Relaxed structures: amorphous Ta71Zr29 oxide

A learned potential made each cell by melting and quenching, and DFT then relaxed it at 0 K.

A cell of the glass, with its volume free (O73Ta22Zr9), relaxed in r2SCAN+rVV10:
104
Lattice="11.1813 0 0 0 11.1813 0 0 0 11.1813" pbc="T T T"
O 5.71 9.52 0
O 5.742 4.06 0.091
O 8.964 3.813 0.264
Ta 7.038 8.022 0.638
O 8.087 9.812 0.599
Zr 10.07 1.935 0.75
O 7.454 5.942 0.739
Ta 4.664 2.479 0.803
Zr 10.046 5.796 0.833
Zr 10.116 9.442 1.011
O 0.974 1.656 1.072
O 2.99 3.321 1.187
O 2.947 8.104 1.314
O 11.087 3.952 1.453
O 8.928 7.754 1.526
O 2.356 10.688 1.545
Zr 5.629 5.507 1.811
O 3.718 5.763 1.84
O 4.475 0.946 1.921
O 0.56 6.543 1.858
O 10.211 11.178 2.117
O 6.193 7.522 2.21
Ta 1.428 3.384 2.297
O 9.06 2.392 2.426
O 5.35 3.342 2.405
Ta 2.268 6.738 2.536
O 9.323 5.653 2.759
O 10.777 8.812 2.918
Ta 3.17 0.194 3.121
O 1.913 4.877 3.348
Ta 9.405 7.297 3.62
O 0.856 2.54 3.913
O 5.767 5.265 3.884
O 1.392 11.08 3.918
O 3.356 1.968 3.96
O 4.153 10.084 3.968
Ta 10.79 10.515 3.956
O 2.677 7.773 4.087
O 8.613 9.218 4.138
Ta 8.904 2.357 4.234
O 7.088 2.386 4.373
Zr 5.215 3.152 4.452
O 5.852 8.124 4.607
O 9.823 0.788 4.756
O 7.918 6.896 4.799
O 10.672 6.768 4.905
O 9.552 3.913 4.967
Ta 3.988 8.573 5.242
Ta 2.122 2.973 5.394
O 3.659 3.998 5.489
Ta 6.09 6.275 5.499
Ta 7.377 9.007 5.595
O 11.013 9.603 5.61
O 7.526 10.908 5.837
O 5.217 1.573 5.93
O 4.33 6.805 5.984
O 6.248 4.415 6.192
Zr 10.458 5.212 6.178
O 0.942 4.014 6.383
O 5.514 9.708 6.371
O 2.86 9.429 6.485
O 2.432 1.71 6.742
Ta 6.081 0.313 6.952
O 6.745 7.336 7.027
O 8.645 8.758 7.044
O 7.48 1.956 7.224
O 8.871 5.752 7.181
Zr 10.582 9.53 7.507
O 9.99 3.354 7.765
Ta 6.469 3.481 7.857
O 9.985 0.102 8.016
O 0.398 5.914 7.991
O 4.287 0.124 8.088
Ta 8.263 7.121 8.339
O 4.872 2.759 8.439
Ta 2.987 9.821 8.369
O 1.189 8.871 8.486
Ta 3.145 1.816 8.571
Zr 9.183 1.748 8.709
O 6.722 5.198 8.745
O 10.067 7.885 8.667
O 4.197 8.524 8.836
O 6.945 11.054 8.763
O 2.202 3.38 8.891
Zr 0.332 4.001 8.925
O 1.857 0.351 8.958
O 7.558 2.954 9.429
Ta 0.601 7.122 9.52
O 8.966 5.827 9.854
O 7.453 7.905 9.876
O 10.752 2.375 9.994
O 2.43 7.102 10.09
O 0.326 5.371 10.45
O 2.957 9.92 10.441
Ta 7.561 4.628 10.481
O 3.353 1.543 10.574
Ta 6.966 11.003 10.624
O 8.694 0.87 10.704
Ta 3.863 8.152 10.826
O 0.112 10.6 10.897
O 10.865 7.815 11.048
Ta 1.779 0.245 11.085
O 6.005 1.296 11.094
O 5.279 6.966 11.155

A cell of the glass, with its volume free (O73Ta22Zr9), relaxed in r2SCAN+rVV10:
104
Lattice="11.0929 0 0 0 11.0929 0 0 0 11.0929" pbc="T T T"
O 2.919 8.511 0.034
O 0.485 5.241 0.108
O 9.153 4.306 0.232
Zr 9.671 6.468 0.213
Ta 10.866 3.366 0.266
O 5.737 7.361 0.444
O 0.056 7.822 0.358
O 7.827 1.807 0.564
Zr 6.065 2.951 0.613
Ta 3.068 4.091 0.685
O 8.445 8.019 0.809
O 1.027 10.573 0.761
O 3.011 5.938 1.015
O 1.567 3.039 1.075
O 6.581 10.287 1.118
Ta 4.595 10.905 1.384
O 6.95 4.541 1.617
Ta 3.267 7.679 1.715
Ta 6.9 8.392 1.681
O 5.643 1.348 1.87
O 4.496 4.01 2.027
O 10.221 3.015 2.092
O 4.644 9.072 2.131
O 9.719 0.32 2.213
O 9.583 5.835 2.205
Zr 7.724 0.48 2.265
Ta 8.724 4.175 2.319
Ta 0.444 0.148 2.483
O 3.152 0.466 2.585
O 1.735 7.971 2.583
O 6.713 7.033 2.936
O 7.596 2.504 3.146
O 7.855 9.432 3.137
Zr 5.725 5.317 3.244
O 4.117 6.71 3.358
O 1.066 1.531 3.576
O 0.462 9.909 3.699
O 7.953 4.999 3.967
O 10.331 7.509 4.029
O 6.976 0.254 4.257
Ta 2.948 1.545 4.263
O 4.828 1.58 4.621
Ta 0.976 8.214 4.607
O 5.789 3.869 4.703
O 2.827 8.863 4.721
Ta 6.692 2.098 4.813
O 2.571 3.351 4.782
Ta 9.182 6.335 4.855
O 1.58 6.363 4.902
O 10.249 4.517 4.973
O 5.589 8.87 4.985
Ta 4.221 7.696 5.105
Ta 7.513 9.523 5.058
O 8.737 1.932 5.319
O 5.449 6.096 5.395
O 7.888 7.61 5.385
Zr 1.166 4.546 5.585
O 9.155 10.046 5.699
O 2.654 0.544 5.787
O 0.532 8.8 6.31
Ta 9.23 3.325 6.37
O 6.905 2.876 6.61
Ta 6.085 4.734 6.571
O 8.147 5.04 6.559
O 10.032 6.505 6.589
O 0.018 2.891 6.657
O 6.734 10.312 6.775
O 3.536 7.313 6.888
O 3.991 9.767 7.331
O 0.753 0.136 7.481
O 1.513 5.065 7.474
Zr 10.196 9.84 7.464
O 4.659 4.121 7.57
Ta 2.668 0.125 7.672
O 6.592 6.122 7.972
Ta 8.69 6.564 8.04
O 8.709 8.372 8.01
O 4.611 0.927 8.095
O 9.471 0.525 8.242
O 9.084 2.984 8.255
Ta 5.76 10.405 8.314
Zr 0.014 1.842 8.438
O 2.334 1.811 8.593
Ta 3.457 8.161 8.556
Zr 4.246 2.777 9.036
O 5.391 8.654 9.046
O 2.324 9.816 9.035
O 10.288 6.104 9.139
O 1.692 7.346 9.198
Ta 1.144 5.468 9.25
O 4.139 6.558 9.315
O 0.364 3.613 9.415
O 10.827 9.515 9.377
O 7.095 10.997 9.456
Zr 8.191 1.567 9.619
O 6.313 2.508 9.627
O 2.786 4.398 9.858
Ta 5.91 6.384 9.921
O 7.956 6.424 9.946
O 10.267 1.749 10.448
O 5.492 4.706 10.516
Ta 1.05 9.112 10.602
O 4.28 10.967 10.736
O 4.09 2.568 11.052

A cell of the glass, with its volume free (O73Ta22Zr9), relaxed in r2SCAN+rVV10:
104
Lattice="11.3626 0 0 0 11.3626 0 0 0 11.3626" pbc="T T T"
Ta 8.683 7.887 0.176
O 1.067 1.015 0.323
O 9.785 4.312 0.287
O 4.343 8.284 0.306
Ta 1.703 2.819 0.5
O 6.84 0.204 0.665
Zr 6.148 9.557 0.803
O 8.309 6.335 1.029
Ta 11.072 0.134 1.323
O 7.199 2.984 1.38
O 8.106 9.174 1.373
O 2.177 7.298 1.528
O 0.778 4.03 1.636
Zr 6.718 4.972 1.564
O 9.426 1.115 1.758
Ta 7.588 1.293 2.047
O 0.144 9.822 2.01
O 2.837 2.21 2.066
O 4.825 4.274 2.148
Ta 10.392 4.744 2.066
Ta 3.944 7.786 2.157
O 10.878 6.484 2.435
O 5.056 9.334 2.449
O 5.734 6.677 2.45
O 0.405 1.235 2.78
O 8.597 4.692 2.827
Zr 0.808 8.058 2.786
O 5.662 1.573 3.138
Ta 4.233 2.838 3.075
O 2.669 8.821 3.381
O 7.413 11.183 3.419
O 10.522 3.524 3.645
O 3.8 6.635 3.831
O 7.958 2.22 4.019
O 6.677 4.579 4.277
Ta 11.291 1.831 4.479
Ta 5.69 6.171 4.482
O 1.379 6.91 4.588
O 3.69 3.464 4.721
Ta 8.655 3.947 4.718
Ta 6.614 0.801 4.818
O 7.31 7.097 4.796
O 10.602 0.07 4.885
O 11.094 8.7 4.861
O 9.757 5.595 5.204
Ta 3.134 8.002 5.172
O 1.504 2.011 5.308
O 5.053 7.988 5.467
O 4.803 1.12 5.551
O 3.217 9.832 5.62
O 6.182 10.382 5.684
O 9.973 2.596 5.797
Ta 11.298 6.482 5.807
O 4.717 5.565 6.072
Ta 10.574 10.018 6.103
Zr 7.069 8.5 6.154
O 8.816 9.434 6.306
O 7.5 1.265 6.403
Zr 3.355 2.41 6.462
O 7.972 3.769 6.52
O 0.684 5.03 6.644
Ta 4.522 10.715 6.729
O 2.68 7.3 6.888
O 3.095 0.503 7.246
O 0.79 10.449 7.17
O 10.978 7.55 7.318
O 9.757 0.416 7.366
Ta 8.83 2.212 7.381
Ta 3.963 6.098 7.764
O 6.876 7.49 7.776
O 1.649 2.305 7.915
O 4.381 2.878 8.012
O 4.369 9.424 8.036
O 5.715 0.257 8.115
Ta 1.469 0.338 8.408
O 10.083 3.554 8.451
Zr 0.891 4.056 8.495
O 5.501 5.104 8.463
O 2.748 4.939 8.555
O 10.304 9.456 8.798
O 8.282 1.431 9.144
O 4.481 7.225 9.213
O 11.28 0.829 9.309
O 11.224 5.817 9.347
Ta 11.24 7.791 9.316
Ta 9.586 11.151 9.309
O 7.765 4.486 9.474
Zr 6.703 6.415 9.456
O 1.641 8.165 9.548
O 8.876 6.711 9.717
O 7.86 10.375 9.733
O 2.426 10.754 9.67
Ta 6.443 0.368 9.783
Zr 4.88 3.649 9.822
Ta 9.514 4.804 9.846
Zr 3.61 9.024 9.858
O 5.893 2.077 10.337
O 0.678 3.447 10.387
O 5.16 10.423 10.49
O 6.886 8.054 10.794
O 3.276 3.318 10.984
O 5.897 5.183 11.102
O 10.583 8.025 11.119
O 10.072 10.956 11.15
